Relaxed crystal structures

CaLa2P2 (I4/mmm), relaxed in r2SCAN:
{"group": "I4/mmm", "cell": {"a": 4.252, "c": 17.423}, "sites": [["Ca", "2a", 0, 0, 0], ["La", "4e", 0, 0, 0.333], ["P", "4e", 0, 0, 0.1632]]}

BaGd2P2 (I4/mmm), relaxed in r2SCAN:
{"group": "I4/mmm", "cell": {"a": 4.049, "c": 18.787}, "sites": [["Ba", "2a", 0, 0, 0], ["Gd", "4e", 0, 0, 0.3216], ["P", "4e", 0, 0, 0.171]]}

La2MgP2 (I4/mmm), relaxed in r2SCAN:
{"group": "I4/mmm", "cell": {"a": 4.242, "c": 15.68}, "sites": [["Mg", "2a", 0, 0, 0], ["La", "4e", 0, 0, 0.3459], ["P", "4e", 0, 0, 0.1598]]}

Ca2LaP2 (I4mm), relaxed in r2SCAN:
{"group": "I4mm", "cell": {"a": 4.207, "c": 17.464}, "sites": [["Ca", "2a", 0, 0, 0], ["P", "2a", 0, 0, 0.1603], ["Ca", "2a", 0, 0, 0.3356], ["La", "2a", 0, 0, 0.6792], ["P", "2a", 0, 0, 0.8425]]}

La2YP2 (I4/mmm), relaxed in r2SCAN:
{"group": "I4/mmm", "cell": {"a": 4.249, "c": 16.854}, "sites": [["Y", "2a", 0, 0, 0], ["La", "4e", 0, 0, 0.3375], ["P", "4e", 0, 0, 0.1617]]}

La2YP2 (I4mm), relaxed in r2SCAN:
{"group": "I4mm", "cell": {"a": 4.133, "c": 17.475}, "sites": [["La", "2a", 0, 0, 0], ["P", "2a", 0, 0, 0.1673], ["Y", "2a", 0, 0, 0.3288], ["La", "2a", 0, 0, 0.6684], ["P", "2a", 0, 0, 0.8363]]}

LiLa2P2 (P4/nmm), relaxed in r2SCAN:
{"group": "P4/nmm", "origin": 2, "cell": {"a": 4.247, "c": 13.23}, "sites": [["Li", "2a", 0.75, 0.25, 0], ["P", "2c", 0.25, 0.25, 0.1181], ["La", "2c", 0.25, 0.25, 0.3896], ["P", "2c", 0.25, 0.25, 0.612], ["La", "2c", 0.25, 0.25, 0.8243]]}

La2RuP2 (P4/nmm), relaxed in r2SCAN:
{"group": "P4/nmm", "origin": 2, "cell": {"a": 4.154, "c": 13.828}, "sites": [["Ru", "2a", 0.75, 0.25, 0], ["P", "2c", 0.25, 0.25, 0.0874], ["La", "2c", 0.25, 0.25, 0.3966], ["P", "2c", 0.25, 0.25, 0.6127], ["La", "2c", 0.25, 0.25, 0.8312]]}

La2ScP2 (P4/nmm), relaxed in r2SCAN:
{"group": "P4/nmm", "origin": 2, "cell": {"a": 4.198, "c": 14.701}, "sites": [["Sc", "2a", 0.75, 0.25, 0], ["P", "2c", 0.25, 0.25, 0.1289], ["La", "2c", 0.25, 0.25, 0.4025], ["P", "2c", 0.25, 0.25, 0.6045], ["La", "2c", 0.25, 0.25, 0.8028]]}
